Relaxed structures from a DFT study of the gas-phase ligand exchange MoOCl4 + AlH3 → MoH(O)Cl3 + AlH2Cl

They can include metastable forms and fragments. Learned potentials proposed many of the starting structures.

The products' complex (1 Al, 4 Cl, 3 H, 1 Mo and 1 O atoms, singlet), relaxed in ωB97X-D3(BJ):
10
pbc="F F F"
Mo 0.052 -0.755 0.777
Cl 0.032 -2.517 -0.744
Cl 1.668 2.626 -1.199
Cl -1.155 1.461 0.63
Cl -1.454 -0.979 2.525
O 1.539 -0.389 1.32
Al -0.082 1.497 -1.312
H 0.091 -2.24 1.457
H -1.036 1.435 -2.548
H 0.347 -0.138 -0.906

The products' complex (1 Al, 4 Cl, 3 H, 1 Mo and 1 O atoms, singlet), relaxed in ωB97X-V:
10
pbc="F F F"
Mo 0.048 -0.762 0.787
Cl 0.085 -2.522 -0.748
Cl 1.69 2.611 -1.267
Cl -1.12 1.507 0.654
Cl -1.505 -1.005 2.494
O 1.527 -0.387 1.347
Al -0.086 1.516 -1.31
H 0.097 -2.253 1.452
H -1.061 1.436 -2.53
H 0.322 -0.141 -0.878

An intermediate (1 Al, 4 Cl, 3 H, 1 Mo and 1 O atoms, singlet), relaxed in ωB97X-D3(BJ):
10
pbc="F F F"
Mo 0.267 -0.218 -1.166
Cl 0.228 1.871 0.378
Cl 2.182 -0.723 0.141
Cl 0.212 -2.267 -1.987
Cl 1.468 1.127 -2.494
O -1.275 0.242 -1.543
Al -0.681 0.371 1.712
H -2.25 0.49 1.722
H 0.257 -0.12 2.869
H -0.408 -0.772 0.367

An intermediate (1 Al, 4 Cl, 3 H, 1 Mo and 1 O atoms, singlet), relaxed in ωB97X-V:
10
pbc="F F F"
Mo 0.271 -0.272 -1.18
Cl 0.236 1.886 0.401
Cl 2.193 -0.81 0.109
Cl 0.261 -2.267 -2.135
Cl 1.43 1.144 -2.48
O -1.284 0.166 -1.526
Al -0.7 0.442 1.767
H -2.272 0.515 1.738
H 0.23 -0.071 2.923
H -0.364 -0.732 0.383

The reactants' complex (1 Al, 4 Cl, 3 H, 1 Mo and 1 O atoms, singlet), relaxed in ωB97X-D3(BJ):
10
pbc="F F F"
Mo 0.751 0.606 -0.325
Cl 2.218 2.291 -0.246
Cl 2.08 -1.046 0.491
Cl 1.338 -0.224 -2.405
Cl -0.927 1.659 -1.436
O -0.157 0.653 1.16
Al -1.311 -0.796 0.933
H -2.765 -0.308 0.59
H -0.37 -0.815 -0.57
H -0.856 -2.019 1.809
